Relaxed structures from a DFT study of these cases:
- a 2-atom Cu cluster on Si(100)-(2×1), with one F on each dimer atom
- a single Cu adatom on Si(100)-(2×1), with one F on each dimer atom
- a 3-atom Cu cluster on Si(100)-(2×1), with one F on each dimer atom

They can include metastable forms and reference structures, such as a clean host or a free molecule. Learned potentials proposed many of the starting structures, and made any amorphous part.

A slab (CuF8H16Si56, net moment 1 μB), relaxed in r2SCAN+rVV10 with the first 32 atoms held:
81
Lattice="10.8715 0 0 0 10.8715 0 0 0 28.9" pbc="T T F"
H 0.805 0.806 2.004
H 6.239 0.804 2
H 1.912 1.913 2.004
H 7.349 1.915 2
H 3.523 3.524 2.004
H 8.957 3.522 2
H 4.63 4.631 2.004
H 10.067 4.632 2
H 0.803 6.24 2
H 6.241 6.242 2.004
H 7.348 7.349 2.004
H 1.914 7.35 2
H 3.521 8.958 2
H 8.959 8.96 2.004
H 4.631 10.068 2
H 10.066 10.067 2.004
Si 0 0.001 2.927
Si 5.435 0.001 2.927
Si 2.717 2.718 2.927
Si 8.153 2.718 2.927
Si 0 5.436 2.927
Si 5.435 5.436 2.927
Si 2.717 8.154 2.927
Si 8.153 8.154 2.927
Si 4.076 1.36 4.286
Si 9.512 1.36 4.286
Si 1.358 4.077 4.286
Si 6.794 4.077 4.286
Si 4.076 6.795 4.286
Si 9.512 6.795 4.286
Si 1.358 9.513 4.286
Si 6.794 9.513 4.286
Si 8.137 0.017 5.649
Si 5.457 2.696 5.649
Si 10.852 2.735 5.636
Si 2.705 5.448 5.645
Si 8.164 5.424 5.631
Si 0.024 8.129 5.643
Si 5.418 8.172 5.636
Si 2.729 10.861 5.631
Si 1.359 1.362 6.921
Si 4.081 4.072 6.941
Si 6.792 6.795 6.922
Si 9.517 9.508 6.935
Si 9.489 4.069 7.041
Si 4.085 9.536 7.04
Si 6.796 1.357 7.075
Si 1.363 6.791 7.062
Si 10.87 0.011 8.255
Si 2.716 2.707 8.261
Si 5.447 5.438 8.261
Si 8.142 8.155 8.256
Si 5.43 0.003 8.467
Si 8.151 2.724 8.467
Si 10.861 5.394 8.46
Si 2.76 8.164 8.459
Si 9.579 1.318 9.722
Si 4.021 1.418 9.733
Si 1.414 4.014 9.728
Si 6.735 4.131 9.733
Si 4.139 6.74 9.727
Si 9.41 6.83 9.733
Cu 0.934 7.219 9.718
Si 6.836 9.447 9.722
Si 1.324 9.614 9.733
Si 0.506 2.218 10.949
Si 4.925 3.228 10.941
Si 3.205 4.949 10.923
Si 5.935 7.647 10.949
Si 8.627 10.398 10.905
Si 2.235 0.521 10.972
Si 7.632 5.918 10.972
Si 10.339 8.685 10.951
F 0.087 2.627 12.437
F 5.33 2.823 12.435
F 2.818 5.336 12.426
F 5.527 8.067 12.437
F 8.249 10.776 12.412
F 2.641 0.108 12.461
F 8.045 5.512 12.46
F 10.666 8.358 12.481

A slab (CuF8H16Si56, net moment 1 μB), relaxed in r2SCAN+rVV10 with the first 32 atoms held:
81
Lattice="10.8715 0 0 0 10.8715 0 0 0 28.9" pbc="T T F"
H 0.805 0.806 2.004
H 6.239 0.804 2
H 1.912 1.913 2.004
H 7.349 1.915 2
H 3.523 3.524 2.004
H 8.957 3.522 2
H 4.63 4.631 2.004
H 10.067 4.632 2
H 0.803 6.24 2
H 6.241 6.242 2.004
H 7.348 7.349 2.004
H 1.914 7.35 2
H 3.521 8.958 2
H 8.959 8.96 2.004
H 4.631 10.068 2
H 10.066 10.067 2.004
Si 0 0.001 2.927
Si 5.435 0.001 2.927
Si 2.717 2.718 2.927
Si 8.153 2.718 2.927
Si 0 5.436 2.927
Si 5.435 5.436 2.927
Si 2.717 8.154 2.927
Si 8.153 8.154 2.927
Si 4.076 1.36 4.286
Si 9.512 1.36 4.286
Si 1.358 4.077 4.286
Si 6.794 4.077 4.286
Si 4.076 6.795 4.286
Si 9.512 6.795 4.286
Si 1.358 9.513 4.286
Si 6.794 9.513 4.286
Si 8.142 0.015 5.639
Si 5.45 2.707 5.641
Si 2.702 5.447 5.64
Si 0.01 8.139 5.641
Si 5.418 8.171 5.645
Si 2.732 10.857 5.645
Si 10.853 2.736 5.652
Si 8.17 5.419 5.651
Si 1.359 1.359 6.944
Si 4.076 4.078 6.938
Si 6.793 6.796 6.943
Si 9.512 9.513 6.938
Si 6.815 1.379 7.045
Si 1.339 6.774 7.045
Si 9.511 4.078 7.077
Si 4.076 9.514 7.059
Si 2.721 2.718 8.274
Si 5.432 5.437 8.274
Si 8.151 8.158 8.274
Si 0 10.868 8.274
Si 5.454 0.021 8.445
Si 2.697 8.136 8.446
Si 8.156 2.72 8.476
Si 10.869 5.433 8.476
Si 9.57 1.302 9.739
Si 4.034 1.407 9.742
Si 1.415 4.018 9.739
Si 6.736 4.134 9.738
Si 4.117 6.744 9.746
Si 9.455 6.853 9.737
Si 6.844 9.472 9.746
Si 1.31 9.555 9.743
Cu 4.122 9.468 9.946
Si 2.229 0.488 10.948
Si 7.655 5.934 10.947
Si 0.503 2.214 10.951
Si 4.936 3.222 10.953
Si 3.214 4.929 10.956
Si 5.93 7.659 10.955
Si 10.366 8.653 10.953
Si 8.659 10.375 10.956
F 0.099 2.619 12.447
F 8.058 5.532 12.444
F 2.575 0.144 12.475
F 5.334 2.823 12.451
F 2.817 5.328 12.454
F 5.595 7.993 12.485
F 10.765 8.255 12.452
F 8.26 10.772 12.455

A slab (CuF8H16Si56), relaxed in r2SCAN+rVV10 with the first 32 atoms held:
81
Lattice="10.8715 0 0 0 10.8715 0 0 0 28.9" pbc="T T F"
H 0.805 0.806 2.004
H 6.239 0.804 2
H 1.912 1.913 2.004
H 7.349 1.915 2
H 3.523 3.524 2.004
H 8.957 3.522 2
H 4.63 4.631 2.004
H 10.067 4.632 2
H 0.803 6.24 2
H 6.241 6.242 2.004
H 7.348 7.349 2.004
H 1.914 7.35 2
H 3.521 8.958 2
H 8.959 8.96 2.004
H 4.631 10.068 2
H 10.066 10.067 2.004
Si 0 0.001 2.927
Si 5.435 0.001 2.927
Si 2.717 2.718 2.927
Si 8.153 2.718 2.927
Si 0 5.436 2.927
Si 5.435 5.436 2.927
Si 2.717 8.154 2.927
Si 8.153 8.154 2.927
Si 4.076 1.36 4.286
Si 9.512 1.36 4.286
Si 1.358 4.077 4.286
Si 6.794 4.077 4.286
Si 4.076 6.795 4.286
Si 9.512 6.795 4.286
Si 1.358 9.513 4.286
Si 6.794 9.513 4.286
Si 8.136 0.017 5.638
Si 5.433 2.72 5.645
Si 10.867 2.726 5.631
Si 8.171 5.422 5.632
Si 2.693 5.46 5.644
Si 0.012 8.141 5.649
Si 5.428 8.158 5.63
Si 2.731 10.854 5.632
Si 1.367 1.358 6.934
Si 4.064 4.09 6.949
Si 6.795 6.786 6.934
Si 9.504 9.521 6.946
Si 6.79 1.364 7.043
Si 9.556 4.108 7.029
Si 4.046 9.469 7.028
Si 1.355 6.798 7.073
Si 0.017 0.001 8.244
Si 8.152 8.136 8.244
Si 2.708 2.718 8.253
Si 5.435 5.446 8.252
Si 8.191 2.793 8.428
Si 5.36 10.833 8.428
Si 0.01 5.438 8.463
Si 2.715 8.143 8.463
Cu 7.378 0.775 9.388
Si 9.659 1.345 9.728
Si 3.998 1.407 9.716
Si 1.428 4.024 9.729
Si 6.746 4.155 9.716
Si 4.13 6.725 9.728
Si 9.439 6.834 9.717
Si 6.808 9.365 9.729
Si 1.319 9.586 9.716
Si 2.22 0.5 10.938
Si 4.948 3.205 10.895
Si 3.238 4.916 10.911
Si 7.653 5.933 10.938
Si 10.381 8.644 10.87
Si 8.677 10.348 10.924
Si 0.559 2.241 10.965
Si 5.912 7.594 10.965
F 2.637 0.077 12.425
F 5.346 2.809 12.396
F 2.856 5.299 12.419
F 8.076 5.513 12.425
F 10.715 8.311 12.401
F 8.296 10.729 12.429
F 0.127 2.627 12.455
F 5.523 8.026 12.455

A slab (CuF8H16Si56), relaxed in r2SCAN+rVV10 with the first 32 atoms held:
81
Lattice="10.8715 0 0 0 10.8715 0 0 0 28.9" pbc="T T F"
H 0.805 0.806 2.004
H 6.239 0.804 2
H 1.912 1.913 2.004
H 7.349 1.915 2
H 3.523 3.524 2.004
H 8.957 3.522 2
H 4.63 4.631 2.004
H 10.067 4.632 2
H 0.803 6.24 2
H 6.241 6.242 2.004
H 7.348 7.349 2.004
H 1.914 7.35 2
H 3.521 8.958 2
H 8.959 8.96 2.004
H 4.631 10.068 2
H 10.066 10.067 2.004
Si 0 0.001 2.927
Si 5.435 0.001 2.927
Si 2.717 2.718 2.927
Si 8.153 2.718 2.927
Si 0 5.436 2.927
Si 5.435 5.436 2.927
Si 2.717 8.154 2.927
Si 8.153 8.154 2.927
Si 4.076 1.36 4.286
Si 9.512 1.36 4.286
Si 1.358 4.077 4.286
Si 6.794 4.077 4.286
Si 4.076 6.795 4.286
Si 9.512 6.795 4.286
Si 1.358 9.513 4.286
Si 6.794 9.513 4.286
Si 8.146 0.004 5.63
Si 5.449 2.7 5.633
Si 10.854 2.736 5.64
Si 2.713 5.443 5.63
Si 8.154 5.435 5.644
Si 0.017 8.14 5.633
Si 5.412 8.178 5.644
Si 2.731 10.858 5.649
Si 1.351 1.367 6.946
Si 4.083 4.075 6.934
Si 6.784 6.806 6.946
Si 9.514 9.506 6.934
Si 6.764 1.313 7.029
Si 9.509 4.081 7.048
Si 1.404 6.825 7.029
Si 4.074 9.515 7.073
Si 2.735 2.718 8.245
Si -0.001 10.855 8.245
Si 5.427 5.436 8.252
Si 8.153 8.162 8.252
Si 8.081 2.681 8.428
Si 0.037 5.509 8.428
Si 2.73 8.155 8.463
Si 5.434 10.859 8.463
Cu 10.082 3.508 9.416
Si 9.528 1.213 9.732
Si 4.038 1.431 9.716
Si 1.505 4.062 9.732
Si 6.716 4.125 9.716
Si 4.148 6.74 9.729
Si 9.464 6.873 9.717
Si 6.849 9.441 9.729
Si 1.287 9.551 9.716
Si 2.23 0.488 10.87
Si 0.526 2.193 10.927
Si 4.94 3.216 10.938
Si 7.668 5.921 10.898
Si 5.957 7.632 10.914
Si 10.373 8.65 10.938
Si 3.278 4.958 10.966
Si 8.632 10.311 10.966
F 2.564 0.154 12.4
F 0.151 2.568 12.436
F 5.359 2.791 12.424
F 8.071 5.517 12.396
F 5.577 8.013 12.423
F 10.798 8.23 12.425
F 2.857 5.353 12.457
F 8.236 10.733 12.457

A slab (CuF8H16Si56), relaxed in PBEsol with the first 32 atoms held:
81
Lattice="10.8715 0 0 0 10.8715 0 0 0 28.9" pbc="T T F"
H 0.805 0.806 2.004
H 6.239 0.804 2
H 1.912 1.913 2.004
H 7.349 1.915 2
H 3.523 3.524 2.004
H 8.957 3.522 2
H 4.63 4.631 2.004
H 10.067 4.632 2
H 0.803 6.24 2
H 6.241 6.242 2.004
H 7.348 7.349 2.004
H 1.914 7.35 2
H 3.521 8.958 2
H 8.959 8.96 2.004
H 4.631 10.068 2
H 10.066 10.067 2.004
Si 0 0.001 2.927
Si 5.435 0.001 2.927
Si 2.717 2.718 2.927
Si 8.153 2.718 2.927
Si 0 5.436 2.927
Si 5.435 5.436 2.927
Si 2.717 8.154 2.927
Si 8.153 8.154 2.927
Si 4.076 1.36 4.286
Si 9.512 1.36 4.286
Si 1.358 4.077 4.286
Si 6.794 4.077 4.286
Si 4.076 6.795 4.286
Si 9.512 6.795 4.286
Si 1.358 9.513 4.286
Si 6.794 9.513 4.286
Si 8.136 0.017 5.634
Si 5.434 2.72 5.641
Si 10.867 2.726 5.627
Si 8.171 5.422 5.629
Si 2.693 5.46 5.641
Si 0.012 8.141 5.645
Si 5.428 8.158 5.627
Si 2.731 10.854 5.629
Si 1.367 1.358 6.93
Si 4.064 4.09 6.945
Si 6.795 6.786 6.93
Si 9.504 9.521 6.942
Si 6.79 1.364 7.035
Si 9.556 4.108 7.02
Si 4.046 9.469 7.02
Si 1.355 6.798 7.064
Si 0.017 0.001 8.24
Si 2.708 2.718 8.25
Si 5.435 5.446 8.249
Si 8.152 8.136 8.24
Si 8.191 2.793 8.414
Si 0.01 5.438 8.449
Si 2.715 8.143 8.449
Si 5.36 10.833 8.414
Cu 7.378 0.775 9.379
Si 9.656 1.348 9.715
Si 4.002 1.404 9.703
Si 1.424 4.027 9.716
Si 6.749 4.152 9.702
Si 4.126 6.728 9.715
Si 9.442 6.831 9.704
Si 6.805 9.369 9.716
Si 1.323 9.583 9.703
Si 2.219 0.502 10.918
Si 0.56 2.24 10.945
Si 4.947 3.207 10.876
Si 3.239 4.914 10.891
Si 7.651 5.934 10.918
Si 5.913 7.593 10.945
Si 10.38 8.645 10.85
Si 8.678 10.347 10.904
F 2.634 0.081 12.417
F 0.13 2.624 12.446
F 5.342 2.813 12.388
F 2.859 5.296 12.411
F 8.072 5.517 12.416
F 5.527 8.023 12.446
F 10.711 8.314 12.392
F 8.3 10.726 12.42

A slab (CuF8H16Si56), relaxed in rev-vdW-DF2 with the first 32 atoms held:
81
Lattice="10.8715 0 0 0 10.8715 0 0 0 28.9" pbc="T T F"
H 0.805 0.806 2.004
H 6.239 0.804 2
H 1.912 1.913 2.004
H 7.349 1.915 2
H 3.523 3.524 2.004
H 8.957 3.522 2
H 4.63 4.631 2.004
H 10.067 4.632 2
H 0.803 6.24 2
H 6.241 6.242 2.004
H 7.348 7.349 2.004
H 1.914 7.35 2
H 3.521 8.958 2
H 8.959 8.96 2.004
H 4.631 10.068 2
H 10.066 10.067 2.004
Si 0 0.001 2.927
Si 5.435 0.001 2.927
Si 2.717 2.718 2.927
Si 8.153 2.718 2.927
Si 0 5.436 2.927
Si 5.435 5.436 2.927
Si 2.717 8.154 2.927
Si 8.153 8.154 2.927
Si 4.076 1.36 4.286
Si 9.512 1.36 4.286
Si 1.358 4.077 4.286
Si 6.794 4.077 4.286
Si 4.076 6.795 4.286
Si 9.512 6.795 4.286
Si 1.358 9.513 4.286
Si 6.794 9.513 4.286
Si 10.869 2.724 5.64
Si 8.171 5.424 5.644
Si 5.429 8.156 5.639
Si 2.73 10.854 5.643
Si 8.136 0.018 5.652
Si 5.439 2.714 5.654
Si 2.695 5.458 5.654
Si 0.014 8.139 5.66
Si 1.364 1.355 6.957
Si 4.068 4.086 6.963
Si 9.562 4.109 7.044
Si 6.798 6.789 6.958
Si 4.044 9.463 7.043
Si 9.505 9.52 6.967
Si 6.793 1.361 7.074
Si 1.359 6.795 7.091
Si 2.713 2.715 8.282
Si 5.439 5.441 8.283
Si 8.155 8.139 8.283
Si 0.015 10.87 8.283
Si 8.198 2.781 8.451
Si 0.016 5.433 8.49
Si 2.72 8.138 8.49
Si 5.372 10.827 8.45
Cu 7.295 0.858 9.567
Si 4.007 1.396 9.747
Si 6.757 4.146 9.748
Si 9.653 1.339 9.784
Si 1.432 4.019 9.768
Si 4.134 6.722 9.769
Si 9.445 6.825 9.754
Si 6.814 9.373 9.783
Si 1.328 9.58 9.755
Si 4.96 3.193 10.939
Si 10.402 8.623 10.925
Si 2.236 0.489 10.989
Si 0.564 2.237 11.017
Si 3.24 4.913 10.965
Si 7.665 5.918 10.989
Si 5.918 7.59 11.017
Si 8.688 10.337 10.998
F 5.375 2.776 12.447
F 2.684 0.044 12.479
F 0.142 2.649 12.521
F 2.845 5.307 12.484
F 8.111 5.474 12.479
F 5.507 8.012 12.522
F 10.764 8.261 12.459
F 8.325 10.698 12.532

A slab (Cu2F8H16Si56), relaxed in r2SCAN+rVV10 with the first 32 atoms held:
82
Lattice="10.8715 0 0 0 10.8715 0 0 0 28.9" pbc="T T F"
H 0.805 0.806 2.004
H 6.239 0.804 2
H 1.912 1.913 2.004
H 7.349 1.915 2
H 3.523 3.524 2.004
H 8.957 3.522 2
H 4.63 4.631 2.004
H 10.067 4.632 2
H 0.803 6.24 2
H 6.241 6.242 2.004
H 7.348 7.349 2.004
H 1.914 7.35 2
H 3.521 8.958 2
H 8.959 8.96 2.004
H 4.631 10.068 2
H 10.066 10.067 2.004
Si 0 0.001 2.927
Si 5.435 0.001 2.927
Si 2.717 2.718 2.927
Si 8.153 2.718 2.927
Si 0 5.436 2.927
Si 5.435 5.436 2.927
Si 2.717 8.154 2.927
Si 8.153 8.154 2.927
Si 4.076 1.36 4.286
Si 9.512 1.36 4.286
Si 1.358 4.077 4.286
Si 6.794 4.077 4.286
Si 4.076 6.795 4.286
Si 9.512 6.795 4.286
Si 1.358 9.513 4.286
Si 6.794 9.513 4.286
Si 8.138 0.002 5.644
Si 5.443 2.724 5.643
Si 10.855 2.733 5.637
Si 2.722 5.445 5.643
Si 8.175 5.417 5.649
Si 0 8.139 5.644
Si 5.415 8.177 5.649
Si 2.731 10.856 5.636
Si 1.369 1.37 6.933
Si 6.798 6.8 6.943
Si 6.793 1.369 7.018
Si 4.106 4.108 6.99
Si 1.367 6.795 7.018
Si 9.494 9.495 6.979
Si 9.508 4.053 7.061
Si 4.051 9.51 7.061
Si 0.003 0.004 8.251
Si 2.724 2.726 8.278
Si 5.483 5.484 8.331
Si 8.124 8.125 8.335
Si 5.391 0.068 8.388
Si 8.137 2.685 8.439
Si 0.066 5.394 8.389
Si 2.683 8.139 8.439
Si 9.576 1.293 9.717
Si 6.801 4.126 9.734
Si 9.538 6.733 9.693
Si 4.124 6.802 9.734
Si 6.73 9.539 9.692
Si 1.291 9.578 9.718
Si 4.017 1.422 9.751
Si 1.42 4.019 9.751
Si 2.204 0.503 10.94
Si 0.501 2.205 10.94
Si 4.96 3.241 10.918
Si 3.239 4.962 10.918
Cu 8.06 8.063 10.987
Si 10.422 8.579 10.957
Si 8.575 10.425 10.956
Si 8.196 5.393 11.175
Si 5.389 8.199 11.175
F 9.296 4.375 11.796
F 4.37 9.299 11.793
Cu 6.628 6.632 12.18
F 8.201 0.05 12.433
F 5.334 2.887 12.44
F 2.885 5.337 12.44
F 0.045 8.209 12.436
F 2.478 0.203 12.485
F 0.198 2.481 12.484

A slab (Cu2F8H16Si56), relaxed in r2SCAN+rVV10 with the first 32 atoms held:
82
Lattice="10.8715 0 0 0 10.8715 0 0 0 28.9" pbc="T T F"
H 0.805 0.806 2.004
H 6.239 0.804 2
H 1.912 1.913 2.004
H 7.349 1.915 2
H 3.523 3.524 2.004
H 8.957 3.522 2
H 4.63 4.631 2.004
H 10.067 4.632 2
H 0.803 6.24 2
H 6.241 6.242 2.004
H 7.348 7.349 2.004
H 1.914 7.35 2
H 3.521 8.958 2
H 8.959 8.96 2.004
H 4.631 10.068 2
H 10.066 10.067 2.004
Si 0 0.001 2.927
Si 5.435 0.001 2.927
Si 2.717 2.718 2.927
Si 8.153 2.718 2.927
Si 0 5.436 2.927
Si 5.435 5.436 2.927
Si 2.717 8.154 2.927
Si 8.153 8.154 2.927
Si 4.076 1.36 4.286
Si 9.512 1.36 4.286
Si 1.358 4.077 4.286
Si 6.794 4.077 4.286
Si 4.076 6.795 4.286
Si 9.512 6.795 4.286
Si 1.358 9.513 4.286
Si 6.794 9.513 4.286
Si 8.132 0.018 5.643
Si 5.459 2.689 5.648
Si 10.861 2.722 5.639
Si 8.166 5.434 5.628
Si 2.695 5.457 5.641
Si 0.012 8.142 5.648
Si 5.42 8.172 5.645
Si 2.734 10.855 5.647
Si 4.072 4.071 6.925
Si 6.8 6.803 6.946
Si 9.5 9.515 6.945
Si 1.342 1.333 6.96
Si 9.517 4.092 7.012
Si 6.803 1.351 7.081
Si 1.361 6.805 7.065
Si 4.08 9.512 7.064
Si 10.819 0.001 8.304
Si 2.716 2.709 8.261
Si 5.422 5.441 8.25
Si 8.156 8.164 8.291
Si 8.174 2.764 8.403
Si 10.867 5.422 8.421
Si 2.716 8.165 8.46
Si 5.453 10.84 8.477
Si 4.026 1.392 9.719
Si 9.558 1.403 9.71
Si 1.453 4.08 9.719
Si 6.732 4.119 9.688
Si 4.121 6.733 9.729
Si 9.443 6.795 9.699
Si 1.269 9.549 9.731
Si 6.819 9.383 9.788
Si 0.55 2.259 10.823
Cu 8.139 10.85 10.792
Si 2.202 0.496 10.9
Si 4.945 3.199 10.906
Si 3.254 4.931 10.939
Si 7.643 5.889 10.926
Si 5.912 7.589 10.961
Si 10.674 8.261 11.056
F 0.709 7.377 12.057
Cu 9.694 0.841 12.256
Si 9.07 9.537 12.306
F 2.512 0.171 12.444
F 0.116 2.501 12.429
F 5.369 2.807 12.407
F 8.067 5.453 12.412
F 2.891 5.268 12.463
F 5.508 7.959 12.469
F 8.451 8.528 13.38

A slab (Cu2F8H16Si56), relaxed in PBEsol with the first 32 atoms held:
82
Lattice="10.8715 0 0 0 10.8715 0 0 0 28.9" pbc="T T F"
H 0.805 0.806 2.004
H 6.239 0.804 2
H 1.912 1.913 2.004
H 7.349 1.915 2
H 3.523 3.524 2.004
H 8.957 3.522 2
H 4.63 4.631 2.004
H 10.067 4.632 2
H 0.803 6.24 2
H 6.241 6.242 2.004
H 7.348 7.349 2.004
H 1.914 7.35 2
H 3.521 8.958 2
H 8.959 8.96 2.004
H 4.631 10.068 2
H 10.066 10.067 2.004
Si 0 0.001 2.927
Si 5.435 0.001 2.927
Si 2.717 2.718 2.927
Si 8.153 2.718 2.927
Si 0 5.436 2.927
Si 5.435 5.436 2.927
Si 2.717 8.154 2.927
Si 8.153 8.154 2.927
Si 4.076 1.36 4.286
Si 9.512 1.36 4.286
Si 1.358 4.077 4.286
Si 6.794 4.077 4.286
Si 4.076 6.795 4.286
Si 9.512 6.795 4.286
Si 1.358 9.513 4.286
Si 6.794 9.513 4.286
Si 8.14 -0.001 5.64
Si 5.441 2.726 5.639
Si 10.854 2.733 5.632
Si 2.725 5.442 5.639
Si 8.176 5.415 5.645
Si 10.869 8.141 5.641
Si 5.414 8.177 5.645
Si 2.732 10.855 5.632
Si 1.371 1.372 6.924
Si 6.798 6.8 6.936
Si 6.794 1.37 7.005
Si 4.108 4.109 6.991
Si 1.368 6.796 7.004
Si 9.494 9.495 6.98
Si 9.506 4.05 7.054
Si 4.049 9.508 7.053
Si 0.007 0.008 8.244
Si 2.724 2.725 8.273
Si 5.484 5.486 8.328
Si 8.122 8.123 8.332
Si 5.387 0.074 8.368
Si 8.134 2.682 8.426
Si 0.073 5.388 8.368
Si 2.681 8.135 8.425
Si 9.572 1.294 9.701
Si 4.019 1.421 9.739
Si 1.419 4.02 9.739
Si 6.808 4.126 9.722
Si 9.546 6.721 9.675
Si 4.125 6.81 9.722
Si 6.719 9.547 9.675
Si 1.293 9.573 9.702
Si 2.201 0.502 10.919
Si 0.501 2.202 10.919
Si 4.962 3.245 10.896
Si 3.244 4.963 10.896
Cu 8.044 8.045 10.935
Si 10.407 8.584 10.927
Si 8.583 10.408 10.927
Si 8.202 5.394 11.163
Si 5.392 8.203 11.163
F 9.296 4.381 11.821
F 4.379 9.297 11.821
Cu 6.617 6.618 12.142
F 8.239 0.016 12.427
F 5.33 2.888 12.429
F 2.886 5.331 12.429
F 0.015 8.24 12.427
F 2.471 0.209 12.476
F 0.208 2.472 12.476

A slab (Cu2F8H16Si56), relaxed in rev-vdW-DF2 with the first 32 atoms held:
82
Lattice="10.8715 0 0 0 10.8715 0 0 0 28.9" pbc="T T F"
H 0.805 0.806 2.004
H 6.239 0.804 2
H 1.912 1.913 2.004
H 7.349 1.915 2
H 3.523 3.524 2.004
H 8.957 3.522 2
H 4.63 4.631 2.004
H 10.067 4.632 2
H 0.803 6.24 2
H 6.241 6.242 2.004
H 7.348 7.349 2.004
H 1.914 7.35 2
H 3.521 8.958 2
H 8.959 8.96 2.004
H 4.631 10.068 2
H 10.066 10.067 2.004
Si 0 0.001 2.927
Si 5.435 0.001 2.927
Si 2.717 2.718 2.927
Si 8.153 2.718 2.927
Si 0 5.436 2.927
Si 5.435 5.436 2.927
Si 2.717 8.154 2.927
Si 8.153 8.154 2.927
Si 4.076 1.36 4.286
Si 9.512 1.36 4.286
Si 1.358 4.077 4.286
Si 6.794 4.077 4.286
Si 4.076 6.795 4.286
Si 9.512 6.795 4.286
Si 1.358 9.513 4.286
Si 6.794 9.513 4.286
Si 10.855 2.733 5.646
Si 2.732 10.856 5.646
Si 8.139 0.001 5.654
Si 5.443 2.724 5.654
Si 2.722 5.444 5.654
Si 8.175 5.417 5.658
Si -0.001 8.14 5.654
Si 5.416 8.176 5.658
Si 1.37 1.371 6.95
Si 6.792 1.365 7.037
Si 4.105 4.107 7.012
Si 1.364 6.793 7.037
Si 6.801 6.802 6.961
Si 9.494 9.495 6.999
Si 9.509 4.054 7.078
Si 4.053 9.51 7.078
Si 0.005 0.006 8.277
Si 2.723 2.724 8.309
Si 5.396 0.06 8.42
Si 0.059 5.397 8.42
Si 5.484 5.485 8.356
Si 8.125 8.127 8.367
Si 8.136 2.685 8.461
Si 2.684 8.137 8.461
Si 9.578 1.299 9.749
Si 9.522 6.735 9.737
Si 6.734 9.523 9.738
Si 1.298 9.579 9.748
Si 4.019 1.415 9.787
Si 1.414 4.02 9.787
Si 6.801 4.123 9.767
Si 4.122 6.802 9.767
Si 2.205 0.501 10.988
Si 0.5 2.206 10.988
Si 4.962 3.235 10.96
Si 3.234 4.963 10.96
Si 10.434 8.575 10.997
Si 8.575 10.434 10.998
Si 8.186 5.387 11.231
Cu 8.076 8.075 11.158
Si 5.387 8.186 11.232
F 9.301 4.354 11.845
F 4.355 9.3 11.85
Cu 6.611 6.61 12.291
F 8.215 0.09 12.486
F 5.351 2.865 12.492
F 2.865 5.352 12.492
F 0.092 8.211 12.484
F 2.473 0.208 12.552
F 0.208 2.474 12.553

A slab (Cu3F8H16Si56, net moment 1 μB), relaxed in r2SCAN+rVV10 with the first 32 atoms held:
83
Lattice="10.8715 0 0 0 10.8715 0 0 0 28.9" pbc="T T F"
H 0.805 0.806 2.004
H 6.239 0.804 2
H 1.912 1.913 2.004
H 7.349 1.915 2
H 3.523 3.524 2.004
H 8.957 3.522 2
H 4.63 4.631 2.004
H 10.067 4.632 2
H 0.803 6.24 2
H 6.241 6.242 2.004
H 7.348 7.349 2.004
H 1.914 7.35 2
H 3.521 8.958 2
H 8.959 8.96 2.004
H 4.631 10.068 2
H 10.066 10.067 2.004
Si 0 0.001 2.927
Si 5.435 0.001 2.927
Si 2.717 2.718 2.927
Si 8.153 2.718 2.927
Si 0 5.436 2.927
Si 5.435 5.436 2.927
Si 2.717 8.154 2.927
Si 8.153 8.154 2.927
Si 4.076 1.36 4.286
Si 9.512 1.36 4.286
Si 1.358 4.077 4.286
Si 6.794 4.077 4.286
Si 4.076 6.795 4.286
Si 9.512 6.795 4.286
Si 1.358 9.513 4.286
Si 6.794 9.513 4.286
Si 5.455 2.696 5.633
Si 10.852 2.727 5.647
Si 8.161 5.439 5.636
Si 2.695 5.453 5.635
Si 5.44 8.166 5.639
Si 2.711 10.864 5.645
Si 8.148 0.008 5.652
Si 0.016 8.139 5.655
Si 4.081 4.079 6.916
Si 1.324 1.341 6.982
Si 6.787 1.348 7.049
Si 9.509 4.099 7.024
Si 6.827 6.824 6.975
Si 4.087 9.523 7.01
Si 9.524 9.515 6.979
Si 1.342 6.767 7.063
Si 2.726 2.711 8.238
Si 5.442 5.434 8.248
Si 8.219 8.152 8.343
Si 8.126 2.769 8.385
Si 2.767 8.129 8.364
Si 10.856 10.848 8.373
Si 5.418 10.862 8.428
Si 10.836 5.415 8.462
Si 4.037 1.439 9.708
Si 1.401 3.984 9.688
Si 6.699 4.093 9.725
Si 4.117 6.731 9.69
Si 1.422 9.442 9.717
Si 6.831 9.473 9.705
Si 9.439 1.399 9.765
Si 9.54 6.851 9.814
Si 7.621 5.928 10.812
Si 2.341 0.418 10.936
Si 4.883 3.245 10.948
Si 3.174 4.947 10.892
Si 5.919 7.651 10.882
Si 0.467 2.255 10.998
Cu 10.683 8.442 11.01
Cu 0.026 10.807 10.986
Si 7.999 0.078 11.127
F 6.871 1.055 11.75
Cu 8.986 7.551 12.328
F 2.861 0.064 12.41
F 2.764 5.366 12.387
F 7.987 5.679 12.43
F 5.587 7.98 12.421
F 0.164 2.802 12.473
F 5.172 2.977 12.497
Si 9.427 9.757 12.555
F 9.676 10.421 13.992
